Relaxed structures from a DFT study of a C dangling bond (backed by three Si) near the interface of SiO2 on the polar faces of 4H-SiC (model 2)

They can include metastable forms and reference structures, such as a clean host or a free molecule. Learned potentials proposed many of the starting structures, and made any amorphous part.

A reaction's end (C91H9O62Si119, net moment 1 μB), relaxed in r2SCAN:
281
Lattice="11.0972 0 0 -0.4268 11.089 0 -0.5752 0.4311 25.8088" pbc="T T T"
C 1.585 0.623 0.673
C 9.68 1.326 0.656
C 3.684 2.868 0.695
C 8.819 4.263 0.726
C 5.814 5.064 0.701
C 2.792 5.801 0.714
C 4.957 7.997 0.743
C 7.072 10.185 0.671
C 4.119 10.986 0.688
C 6.684 2.067 0.765
C 0.702 3.566 0.806
C -0.183 6.512 0.768
C 1.959 8.74 0.768
C 10.1 9.482 0.77
C 7.961 7.252 0.917
Si 3.262 1.137 1.334
Si 0.282 1.829 1.341
Si 8.394 2.545 1.341
Si 5.395 3.31 1.319
Si 7.543 5.509 1.335
Si 4.509 6.289 1.338
Si 3.678 9.231 1.304
Si 0.708 9.993 1.336
Si 8.808 10.703 1.292
Si 6.252 0.358 1.351
Si 2.402 4.075 1.376
Si 10.507 4.785 1.399
Si 1.529 7.026 1.376
Si 9.67 7.764 1.371
Si 6.652 8.474 1.35
C 6.245 0.355 3.238
C 3.262 1.114 3.23
C 0.271 1.832 3.237
C 8.388 2.565 3.235
C 5.395 3.326 3.22
C 7.524 5.518 3.244
C 4.528 6.275 3.234
C 3.682 9.25 3.215
C 0.698 9.99 3.234
C 8.789 10.709 3.206
C 2.405 4.063 3.259
C 10.51 4.794 3.276
C 1.546 7.02 3.259
C 9.666 7.758 3.268
C 6.665 8.492 3.252
Si 1.554 0.613 3.87
Si 9.66 1.337 3.859
Si 6.674 2.088 3.856
Si 3.69 2.835 3.871
Si 0.697 3.559 3.883
Si 8.802 4.289 3.877
Si 5.812 5.043 3.862
Si 2.827 5.787 3.879
Si -0.156 6.524 3.888
Si 7.951 7.256 3.861
Si 4.953 8.006 3.855
Si 1.974 8.756 3.86
Si 10.087 9.491 3.857
Si 7.096 10.216 3.861
Si 4.109 10.964 3.859
C 9.665 1.346 5.747
C 6.667 2.093 5.745
C 7.953 7.254 5.748
C 4.953 8 5.742
C 1.973 8.75 5.748
C 10.089 9.488 5.745
C 7.099 10.224 5.745
C 4.105 10.966 5.748
C 1.552 0.615 5.761
C 3.686 2.829 5.763
C 0.697 3.563 5.771
C 8.802 4.294 5.761
C 5.812 5.04 5.751
C 2.826 5.78 5.762
C -0.152 6.522 5.767
Si 10.94 0.119 6.393
Si 7.954 0.868 6.371
Si 4.966 1.598 6.393
Si 1.979 2.335 6.404
Si 10.086 3.068 6.399
Si 7.093 3.814 6.396
Si 4.108 4.555 6.401
Si 1.124 5.289 6.407
Si 9.239 6.019 6.381
Si 6.239 6.765 6.371
Si 3.241 7.508 6.376
Si 0.267 8.252 6.388
Si 8.383 8.987 6.365
Si 5.384 9.728 6.366
Si 2.401 10.47 6.392
C 8.383 8.987 8.248
C 7.956 0.883 8.255
C 4.967 1.6 8.294
C 1.978 2.336 8.303
C 10.089 3.072 8.299
C 7.093 3.819 8.298
C 4.105 4.557 8.302
C 1.125 5.288 8.307
C 9.252 6.01 8.264
C 6.239 6.762 8.258
C 3.229 7.502 8.258
C 0.266 8.249 8.286
C 5.383 9.725 8.251
C 2.399 10.47 8.291
C -0.588 11.207 8.292
Si 7.972 7.241 8.838
Si 4.932 7.986 8.847
Si 7.103 10.244 8.831
Si 1.544 0.612 8.926
Si 9.657 1.352 8.923
Si 6.676 2.095 8.924
Si 3.686 2.831 8.932
Si 0.697 3.566 8.937
Si 8.805 4.301 8.926
Si 5.81 5.05 8.928
Si 2.826 5.79 8.938
Si -0.153 6.523 8.926
Si 1.972 8.742 8.913
Si 10.081 9.477 8.907
Si 4.114 10.956 8.905
C 7.98 7.232 10.685
C 4.921 7.974 10.7
C 7.106 10.25 10.675
C 1.539 0.615 10.82
C 9.656 1.348 10.824
C 6.681 2.091 10.828
C 3.686 2.833 10.825
C 0.695 3.571 10.833
C 8.8 4.303 10.826
C 5.806 5.047 10.835
C 2.825 5.795 10.849
C -0.151 6.528 10.829
C 1.98 8.746 10.805
C 10.082 9.472 10.802
C 4.12 10.953 10.795
Si 6.668 8.488 11.12
Si 6.269 0.344 11.411
Si 3.259 1.096 11.429
Si 7.52 5.561 11.426
Si 9.636 7.743 11.426
Si 3.705 9.215 11.417
Si 0.699 9.968 11.44
Si 8.783 10.697 11.408
Si 0.257 1.853 11.475
Si 8.387 2.578 11.488
Si 5.396 3.311 11.478
Si 2.403 4.066 11.477
Si 10.505 4.804 11.46
Si 4.534 6.29 11.48
Si 1.554 7.045 11.488
C 6.663 8.477 12.845
C 6.296 0.314 13.322
C 3.268 1.083 13.313
C 7.503 5.593 13.325
C 3.752 9.211 13.325
C 0.702 9.966 13.337
C 8.764 10.661 13.305
C 0.241 1.863 13.401
C 8.398 2.58 13.431
C 5.403 3.288 13.402
C 2.407 4.069 13.38
C 10.493 4.818 13.351
C 1.552 7.085 13.412
C 9.604 7.743 13.359
C 4.545 6.299 13.471
Si 7.044 9.974 13.841
Si 1.541 0.615 13.927
Si 7.775 7.426 13.859
Si 5.2 8.067 13.885
Si 10.072 9.454 13.881
Si 4.161 10.947 13.861
Si 9.644 1.261 14.013
Si 6.699 2.022 13.999
Si 3.671 2.796 13.965
Si 0.676 3.607 14.008
Si 8.779 4.369 13.974
Si 5.838 5.038 13.976
Si -0.184 6.548 13.97
Si 2.047 8.832 14.031
Si 2.797 5.812 14.051
C 6.68 8.504 15.165
H 1.51 0.615 15.394
O 9.972 9.425 15.513
O 4.257 10.892 15.491
O 9.71 0.908 15.643
O 6.761 1.885 15.631
O 3.594 2.673 15.591
O 8.626 4.524 15.615
O 6.017 5.035 15.612
O -0.062 6.419 15.608
O 0.681 3.873 15.653
O 2.495 5.758 15.694
O 2.232 9.228 15.67
H 6.698 8.518 16.25
Si 1 5.367 16.277
Si 3.178 10.272 16.526
Si 9.591 10.625 16.5
Si 7.33 4.826 16.551
Si 3.569 2.041 17.068
O 2.926 0.53 17.171
Si 6.592 2.122 17.221
O 8.327 10.205 17.447
O 7.55 6.085 17.518
O -0.245 10.802 17.486
O 7.06 3.618 17.567
O 5.063 1.922 17.652
O 4.037 9.547 17.679
O 0.821 5.482 17.875
O 2.768 3.099 18
O 7.505 1.218 18.163
O 5.791 7.71 18.451
Si 7.927 11.095 18.753
O 0.735 1.835 18.859
Si 6.911 6.638 18.89
Si 4.495 8.569 18.859
Si 0.176 0.367 18.955
O 3.282 7.548 19.088
Si 1.919 2.781 19.341
O 9.736 0.447 19.468
Si 0.54 5.411 19.473
O 8.095 7.455 19.598
O 6.336 5.487 19.906
O 10.108 5.78 19.894
O -0.501 8.366 19.921
O 7.061 10.384 19.903
O 1.086 3.993 19.986
O 0.696 10.648 19.992
O 3.775 5.229 20.288
Si 9.502 7.233 20.323
O 4.779 9.314 20.275
O 5.291 0.779 20.356
O 2.913 2.104 20.412
O 1.413 6.439 20.358
Si 2.995 6.638 20.377
Si 5.699 10.553 20.757
Si 5.222 4.819 20.889
Si 0.216 9.435 20.919
Si 4.344 1.843 21.106
O 5.225 3.21 21.056
O 3.503 7.37 21.723
O 1.422 8.852 21.799
O 9.178 7.486 21.898
O 10.181 9.917 21.976
O 6.043 10.629 22.342
O 5.364 5.394 22.402
O 3.982 1.202 22.555
Si 2.711 8.411 22.655
Si 9.379 8.809 22.825
H 5.739 7.823 23.057
O 3.545 9.721 23.093
O 8.071 9.487 23.433
Si 7.006 10.679 23.64
Si 3.09 11.18 23.626
H 5.998 7.91 23.745
O 8.117 1.055 23.772
Si 5.499 4.691 23.843
O 1.473 11.057 23.863
O 4.576 3.357 24.035
O 7.018 4.194 23.962
O 2.431 7.631 24.039
O -0.434 1.149 24.085
O 1.886 2.492 24.126
O 2.696 4.931 24.057
O -0.837 8.317 24.092
O 9.374 3.398 24.211
O 0.439 6.016 24.237
O 8.946 6.035 24.216
Si 1.083 1.157 24.621
Si 9.28 1.825 24.598
Si 3.067 3.463 24.655
Si 8.387 4.598 24.692
Si 1.984 6.222 24.686
Si 10.252 6.84 24.748
O 6.237 10.405 25.041
O 4.14 0.554 25.052
O 5.205 5.752 25.053
H 6.103 2.441 25.482
H 0.124 4.019 25.521
H 4.409 8.416 25.457
H 1.348 9.157 25.484
H 9.549 9.87 25.487

A reaction's end (C91H9O62Si119, net moment 1 μB), relaxed in r2SCAN:
281
Lattice="11.0972 0 0 -0.4268 11.089 0 -0.5752 0.4311 25.8088" pbc="T T T"
C 1.588 0.619 0.676
C 9.682 1.32 0.659
C 3.689 2.866 0.697
C 8.82 4.26 0.728
C 5.82 5.066 0.704
C 2.794 5.798 0.718
C 7.073 10.176 0.68
C 4.122 10.982 0.69
C 6.687 2.062 0.767
C 0.704 3.561 0.806
C -0.184 6.507 0.77
C 7.957 7.253 0.767
C 4.964 7.994 0.752
C 1.961 8.736 0.77
C 10.1 9.475 0.773
Si 3.266 1.134 1.337
Si 0.285 1.824 1.343
Si 8.396 2.543 1.343
Si 5.401 3.309 1.319
Si 7.549 5.524 1.339
Si 4.511 6.287 1.341
Si 3.682 9.226 1.306
Si 0.709 9.988 1.337
Si 8.809 10.698 1.296
Si 6.255 0.353 1.354
Si 2.405 4.072 1.378
Si 10.509 4.779 1.4
Si 1.528 7.023 1.378
Si 9.654 7.755 1.371
Si 6.663 8.46 1.366
C 6.248 0.35 3.241
C 3.265 1.111 3.231
C 0.273 1.828 3.238
C 8.39 2.563 3.237
C 5.399 3.324 3.22
C 7.529 5.523 3.237
C 4.529 6.272 3.237
C 3.685 9.246 3.217
C 0.699 9.986 3.235
C 8.791 10.705 3.208
C 2.408 4.06 3.26
C 10.512 4.79 3.276
C 1.546 7.017 3.261
C 9.66 7.751 3.259
C 6.672 8.484 3.253
Si 1.556 0.609 3.871
Si 9.662 1.333 3.86
Si 6.676 2.084 3.857
Si 3.694 2.832 3.872
Si 0.698 3.556 3.884
Si 8.803 4.289 3.876
Si 5.817 5.042 3.861
Si 2.828 5.784 3.881
Si -0.158 6.522 3.886
Si 7.954 7.252 3.872
Si 4.958 8.002 3.857
Si 1.977 8.752 3.861
Si 10.087 9.483 3.856
Si 7.098 10.21 3.864
Si 4.111 10.96 3.861
C 9.666 1.342 5.748
C 6.669 2.09 5.747
C 4.955 7.997 5.744
C 1.975 8.746 5.75
C 10.091 9.483 5.745
C 7.101 10.22 5.747
C 4.107 10.962 5.749
C 1.554 0.611 5.762
C 3.688 2.826 5.764
C 0.699 3.559 5.772
C 8.804 4.291 5.761
C 5.815 5.037 5.75
C 2.828 5.777 5.763
C -0.151 6.519 5.767
C 7.955 7.25 5.754
Si 10.941 0.114 6.393
Si 7.956 0.865 6.372
Si 4.968 1.595 6.394
Si 1.981 2.332 6.405
Si 10.088 3.065 6.399
Si 7.095 3.811 6.396
Si 4.11 4.552 6.401
Si 1.125 5.286 6.407
Si 9.242 6.014 6.384
Si 6.24 6.761 6.373
Si 3.244 7.505 6.377
Si 0.269 8.248 6.389
Si 8.385 8.984 6.368
Si 5.386 9.725 6.368
Si 2.403 10.467 6.393
C 8.385 8.984 8.25
C 7.958 0.879 8.256
C 4.969 1.596 8.295
C 1.98 2.333 8.303
C 10.09 3.068 8.3
C 7.095 3.816 8.299
C 4.107 4.554 8.302
C 1.127 5.285 8.308
C 9.254 6.006 8.266
C 6.241 6.758 8.26
C 3.231 7.499 8.259
C 0.268 8.245 8.287
C 5.385 9.722 8.252
C 2.401 10.467 8.292
C -0.586 11.203 8.292
Si 7.974 7.238 8.84
Si 4.934 7.983 8.848
Si 7.104 10.241 8.832
Si 1.545 0.609 8.926
Si 9.659 1.349 8.923
Si 6.678 2.092 8.925
Si 3.688 2.828 8.932
Si 0.699 3.563 8.937
Si 8.807 4.297 8.927
Si 5.812 5.047 8.929
Si 2.828 5.786 8.938
Si -0.151 6.52 8.927
Si 1.974 8.738 8.914
Si 10.082 9.473 8.909
Si 4.115 10.953 8.906
C 7.982 7.229 10.687
C 4.923 7.971 10.701
C 7.109 10.247 10.677
C 1.54 0.611 10.821
C 9.658 1.345 10.825
C 6.683 2.088 10.829
C 3.688 2.829 10.825
C 0.696 3.567 10.833
C 8.802 4.3 10.827
C 5.808 5.044 10.835
C 2.827 5.792 10.849
C -0.149 6.525 10.83
C 1.982 8.743 10.805
C 10.083 9.469 10.803
C 4.122 10.95 10.796
Si 6.67 8.484 11.121
Si 6.271 0.341 11.412
Si 3.261 1.093 11.429
Si 7.521 5.558 11.427
Si 9.637 7.74 11.428
Si 3.706 9.212 11.417
Si 0.7 9.965 11.441
Si 8.785 10.694 11.41
Si 0.259 1.849 11.476
Si 8.389 2.575 11.489
Si 5.397 3.308 11.478
Si 2.405 4.062 11.477
Si 10.507 4.8 11.461
Si 4.536 6.286 11.48
Si 1.555 7.042 11.488
C 6.665 8.474 12.846
C 6.298 0.311 13.322
C 3.269 1.081 13.312
C 7.505 5.59 13.326
C 3.754 9.208 13.325
C 0.703 9.963 13.338
C 8.766 10.658 13.308
C 0.243 1.859 13.401
C 8.4 2.576 13.433
C 5.404 3.284 13.402
C 2.408 4.066 13.379
C 10.495 4.815 13.352
C 1.554 7.081 13.412
C 9.605 7.74 13.361
C 4.546 6.296 13.47
Si 7.045 9.971 13.842
Si 1.543 0.612 13.927
Si 7.777 7.423 13.861
Si 5.202 8.064 13.886
Si 10.074 9.452 13.884
Si 4.162 10.944 13.86
Si 9.646 1.258 14.015
Si 6.7 2.019 14
Si 3.673 2.793 13.965
Si 0.678 3.604 14.008
Si 8.78 4.365 13.976
Si 5.839 5.034 13.975
Si -0.182 6.545 13.971
Si 2.049 8.828 14.031
Si 2.8 5.809 14.05
C 6.681 8.501 15.166
H 1.512 0.612 15.394
O 9.977 9.424 15.516
O 4.257 10.891 15.491
O 9.715 0.905 15.647
O 6.763 1.882 15.632
O 3.596 2.671 15.59
O 8.626 4.522 15.617
O 6.017 5.03 15.612
O -0.058 6.415 15.609
O 0.685 3.869 15.653
O 2.5 5.755 15.693
O 2.232 9.225 15.669
Si 1.005 5.363 16.275
H 6.699 8.515 16.251
Si 3.178 10.27 16.524
Si 9.594 10.623 16.505
Si 7.329 4.823 16.552
Si 3.569 2.038 17.067
O 2.925 0.527 17.17
Si 6.592 2.119 17.222
O 7.545 6.084 17.517
O 8.33 10.203 17.451
O -0.244 10.797 17.496
O 7.06 3.615 17.568
O 5.063 1.918 17.652
O 4.037 9.545 17.675
O 0.831 5.478 17.873
O 2.769 3.096 18
O 7.503 1.214 18.165
O 5.793 7.715 18.457
Si 7.927 11.092 18.756
O 0.742 1.829 18.867
Si 6.912 6.64 18.89
Si 4.493 8.571 18.859
Si 0.174 0.365 18.964
O 3.284 7.546 19.087
Si 1.926 2.778 19.344
O 9.734 0.45 19.471
Si 0.546 5.407 19.47
O 8.102 7.454 19.593
O 6.34 5.491 19.91
O 10.112 5.772 19.881
O -0.499 8.36 19.926
O 7.062 10.381 19.908
O 1.094 3.991 19.987
O 0.686 10.647 20.011
O 3.779 5.234 20.297
Si 9.506 7.222 20.317
O 4.769 9.325 20.27
O 5.307 0.792 20.365
O 2.925 2.107 20.414
O 1.413 6.438 20.357
Si 2.995 6.641 20.378
Si 5.699 10.554 20.759
Si 5.228 4.831 20.899
Si 0.205 9.431 20.933
Si 4.353 1.851 21.114
O 5.23 3.222 21.075
O 3.498 7.378 21.722
O 1.408 8.851 21.82
O 9.183 7.457 21.895
O 10.155 9.902 21.981
O 6.035 10.617 22.347
O 5.375 5.415 22.41
O 3.988 1.205 22.56
Si 2.709 8.413 22.66
Si 9.364 8.78 22.823
O 3.546 9.722 23.092
O 8.029 9.422 23.422
H 5.744 7.9 23.542
Si 7 10.649 23.644
Si 3.096 11.181 23.628
O 8.135 1.014 23.775
Si 5.504 4.696 23.846
O 1.48 11.057 23.866
O 4.581 3.363 24.037
O 7.021 4.19 23.962
O 2.441 7.632 24.047
O -0.425 1.142 24.088
O 1.891 2.492 24.129
O 2.704 4.933 24.061
O 10.246 8.307 24.095
O 9.368 3.378 24.209
O 0.449 6.017 24.236
O 8.959 6.016 24.213
Si 1.09 1.156 24.625
Si 9.284 1.806 24.601
Si 3.072 3.463 24.658
Si 8.391 4.583 24.695
Si 1.993 6.223 24.691
Si 10.258 6.829 24.751
O 4.148 0.552 25.055
O 5.218 5.761 25.055
O 6.239 10.384 25.05
H 6.106 2.436 25.483
H 0.127 4.013 25.521
H 7.356 7.712 25.478
H 4.43 8.414 25.466
H 1.35 9.154 25.485
H 9.55 9.863 25.49

A reaction's end (C91H7O62Si119, net moment 1 μB), relaxed in r2SCAN:
279
Lattice="11.0972 0 0 -0.4268 11.089 0 -0.5752 0.4311 25.8088" pbc="T T T"
C 1.587 0.622 0.672
C 9.681 1.321 0.654
C 3.686 2.868 0.693
C 8.82 4.258 0.725
C 5.816 5.068 0.697
C 2.792 5.8 0.714
C 4.958 7.995 0.743
C 7.071 10.181 0.671
C 4.12 10.986 0.687
C 6.684 2.065 0.763
C 0.702 3.564 0.803
C -0.182 6.509 0.768
C 1.959 8.739 0.768
C 10.101 9.48 0.768
C 7.963 7.25 0.918
Si 3.264 1.137 1.334
Si 0.283 1.826 1.339
Si 8.395 2.541 1.339
Si 5.397 3.311 1.314
Si 7.545 5.508 1.334
Si 4.51 6.289 1.337
Si 3.679 9.229 1.302
Si 0.709 9.992 1.335
Si 8.807 10.699 1.291
Si 6.253 0.356 1.35
Si 2.403 4.073 1.375
Si 10.507 4.782 1.398
Si 1.529 7.024 1.376
Si 9.671 7.762 1.371
Si 6.653 8.47 1.351
C 6.246 0.354 3.238
C 3.264 1.113 3.229
C 0.272 1.83 3.235
C 8.389 2.563 3.234
C 5.396 3.326 3.216
C 7.526 5.516 3.243
C 4.529 6.274 3.234
C 3.683 9.249 3.213
C 0.699 9.989 3.232
C 8.79 10.706 3.204
C 2.406 4.062 3.258
C 10.511 4.792 3.275
C 1.547 7.018 3.259
C 9.668 7.756 3.268
C 6.666 8.49 3.252
Si 1.555 0.612 3.869
Si 9.661 1.335 3.857
Si 6.675 2.086 3.854
Si 3.692 2.834 3.869
Si 0.697 3.558 3.881
Si 8.803 4.287 3.876
Si 5.813 5.042 3.861
Si 2.828 5.785 3.878
Si -0.155 6.522 3.887
Si 7.953 7.254 3.861
Si 4.954 8.004 3.855
Si 1.975 8.754 3.858
Si 10.088 9.489 3.856
Si 7.096 10.214 3.861
Si 4.11 10.962 3.858
C 9.665 1.344 5.746
C 6.668 2.092 5.744
C 5.813 5.039 5.749
C 7.954 7.252 5.748
C 4.954 7.999 5.741
C 1.974 8.748 5.747
C 10.09 9.487 5.744
C 7.1 10.222 5.744
C 4.106 10.964 5.746
C 1.553 0.614 5.76
C 3.687 2.829 5.761
C 0.698 3.561 5.77
C 8.803 4.293 5.76
C 2.827 5.779 5.761
C -0.151 6.52 5.766
Si 10.941 0.117 6.391
Si 7.955 0.867 6.37
Si 4.967 1.597 6.391
Si 1.98 2.334 6.403
Si 10.087 3.067 6.398
Si 7.094 3.813 6.394
Si 4.109 4.554 6.399
Si 1.125 5.288 6.406
Si 9.24 6.017 6.381
Si 6.24 6.763 6.37
Si 3.242 7.506 6.375
Si 0.268 8.25 6.387
Si 8.384 8.985 6.364
Si 5.385 9.727 6.365
Si 2.402 10.469 6.391
C 8.384 8.986 8.247
C 5.384 9.724 8.25
C 7.957 0.882 8.253
C 4.968 1.599 8.293
C 1.979 2.335 8.301
C 10.089 3.071 8.298
C 7.094 3.818 8.296
C 4.106 4.556 8.3
C 1.126 5.287 8.306
C 9.253 6.008 8.263
C 6.24 6.761 8.257
C 3.229 7.501 8.257
C 0.267 8.248 8.285
C 2.4 10.469 8.289
C -0.587 11.206 8.291
Si 7.973 7.24 8.838
Si 4.933 7.985 8.845
Si 7.104 10.243 8.829
Si 1.544 0.611 8.924
Si 9.658 1.351 8.922
Si 6.677 2.094 8.923
Si 3.687 2.83 8.93
Si 0.698 3.565 8.936
Si 8.806 4.299 8.925
Si 5.811 5.049 8.927
Si 2.827 5.788 8.937
Si -0.152 6.522 8.925
Si 1.973 8.741 8.912
Si 10.081 9.476 8.906
Si 4.114 10.955 8.903
C 7.981 7.231 10.684
C 4.923 7.974 10.699
C 7.108 10.249 10.674
C 1.539 0.614 10.819
C 9.656 1.347 10.823
C 6.682 2.09 10.827
C 3.687 2.832 10.823
C 0.695 3.57 10.831
C 8.801 4.302 10.825
C 5.807 5.046 10.833
C 2.826 5.795 10.847
C -0.15 6.527 10.828
C 1.981 8.746 10.803
C 10.082 9.471 10.801
C 4.121 10.952 10.793
Si 6.669 8.487 11.118
Si 6.27 0.344 11.409
Si 3.26 1.096 11.427
Si 7.521 5.56 11.425
Si 9.636 7.743 11.426
Si 3.705 9.215 11.415
Si 0.699 9.967 11.438
Si 8.784 10.696 11.408
Si 0.258 1.852 11.474
Si 8.388 2.577 11.488
Si 5.396 3.31 11.476
Si 2.404 4.065 11.475
Si 10.506 4.803 11.459
Si 4.535 6.289 11.478
Si 1.554 7.044 11.486
C 6.664 8.477 12.844
C 6.297 0.313 13.32
C 3.268 1.083 13.31
C 7.504 5.593 13.324
C 3.753 9.211 13.323
C 0.702 9.966 13.335
C 8.765 10.66 13.306
C 0.242 1.862 13.399
C 8.399 2.579 13.431
C 5.403 3.287 13.4
C 2.407 4.069 13.377
C 10.494 4.817 13.35
C 1.553 7.084 13.41
C 9.604 7.743 13.359
C 4.546 6.299 13.468
Si 7.044 9.973 13.84
Si 1.542 0.614 13.925
Si 7.775 7.426 13.859
Si 5.201 8.066 13.883
Si 10.073 9.454 13.883
Si 4.162 10.947 13.857
Si 9.645 1.261 14.014
Si 6.699 2.022 13.998
Si 3.671 2.795 13.963
Si 0.677 3.607 14.006
Si 8.779 4.368 13.974
Si 5.838 5.037 13.973
Si 2.799 5.812 14.048
Si -0.183 6.547 13.969
Si 2.048 8.831 14.028
C 6.68 8.504 15.164
H 1.511 0.614 15.391
O 9.978 9.427 15.515
O 4.255 10.894 15.488
O 9.714 0.908 15.645
O 6.761 1.884 15.629
O 3.593 2.673 15.588
O 8.625 4.526 15.615
O 6.015 5.032 15.61
O -0.058 6.417 15.607
O 0.684 3.872 15.651
O 2.499 5.757 15.691
O 2.231 9.228 15.666
H 6.697 8.518 16.249
Si 1.005 5.366 16.274
Si 3.176 10.272 16.521
Si 9.594 10.626 16.504
Si 7.328 4.826 16.55
Si 3.567 2.04 17.065
O 2.924 0.529 17.168
Si 6.591 2.122 17.22
O 8.329 10.205 17.449
O 7.542 6.087 17.514
O -0.245 10.802 17.497
O 5.061 1.923 17.649
O 7.059 3.618 17.566
O 4.037 9.546 17.669
O 0.832 5.481 17.872
O 2.766 3.098 17.997
O 7.5 1.215 18.161
O 5.791 7.718 18.459
Si 7.924 11.094 18.754
O 0.74 1.832 18.869
Si 6.911 6.643 18.889
Si 4.49 8.575 18.857
Si 0.17 0.369 18.965
O 3.28 7.551 19.086
Si 1.926 2.781 19.343
O 9.729 0.455 19.47
Si 0.546 5.41 19.468
O 8.102 7.457 19.589
O 6.34 5.493 19.909
O 10.111 5.773 19.877
O -0.501 8.363 19.927
O 7.058 10.382 19.904
O 1.095 3.995 19.986
O 0.678 10.652 20.016
O 3.779 5.241 20.296
Si 9.505 7.223 20.315
O 4.761 9.334 20.266
O 5.31 0.801 20.362
O 2.926 2.111 20.413
O 1.412 6.442 20.357
Si 2.993 6.647 20.379
Si 5.696 10.559 20.756
Si 5.227 4.838 20.9
Si 0.197 9.434 20.937
Si 4.354 1.857 21.114
O 5.227 3.23 21.079
O 3.495 7.385 21.721
O 1.402 8.859 21.823
O 9.181 7.452 21.894
O 10.142 9.9 21.981
O 6.03 10.618 22.344
O 5.376 5.428 22.408
O 3.989 1.205 22.558
Si 2.703 8.418 22.66
Si 9.351 8.776 22.822
O 3.547 9.721 23.098
O 8.012 9.41 23.418
Si 6.997 10.647 23.639
Si 3.096 11.182 23.627
O 8.139 1.009 23.768
Si 5.501 4.707 23.843
O 1.479 11.059 23.863
O 4.578 3.372 24.032
O 7.015 4.194 23.962
O 2.433 7.634 24.045
O -0.425 1.147 24.084
O 1.891 2.494 24.124
O 2.696 4.935 24.056
O 10.24 8.311 24.093
O 9.362 3.38 24.204
O 0.441 6.019 24.235
O 8.95 6.022 24.215
Si 1.089 1.158 24.621
Si 9.281 1.807 24.595
Si 3.069 3.467 24.653
Si 8.386 4.587 24.691
Si 1.985 6.224 24.688
Si 10.25 6.834 24.75
O 6.228 10.395 25.043
O 4.144 0.559 25.053
O 5.212 5.771 25.05
H 6.104 2.439 25.479
H 0.124 4.017 25.518
H 4.416 8.412 25.457
H 1.348 9.155 25.483
H 9.552 9.865 25.486
